Relaxed surfaces of TiAs (Fm-3m)

Miller indices refer to the conventional cell with roughly a = 5.2 Å. A slab's termination, or an adsorbate's site, needn't be the most stable one. Unless it was free, the lattice is the bulk crystal's, which may come from another functional.

A (100) slab (8 As and 8 Ti atoms), relaxed in r2SCAN with the first 8 atoms held:
16
Lattice="3.6579 0 0 0 7.3359 0 0 0 22.4703" pbc="T T F"
Ti 1.829 1.824 9.94
As 0 3.658 9.94
Ti 1.829 5.492 9.94
As 0 7.326 9.94
As 1.829 1.814 12.53
Ti 0 3.648 12.53
As 1.829 5.482 12.53
Ti 0 7.316 12.53
As 1.829 1.829 7.19
As 1.829 5.497 7.19
Ti 0 3.664 7.53
Ti 0 7.332 7.53
Ti 1.829 1.808 14.94
Ti 1.829 5.476 14.94
As 0 3.643 15.28
As 0 7.311 15.28
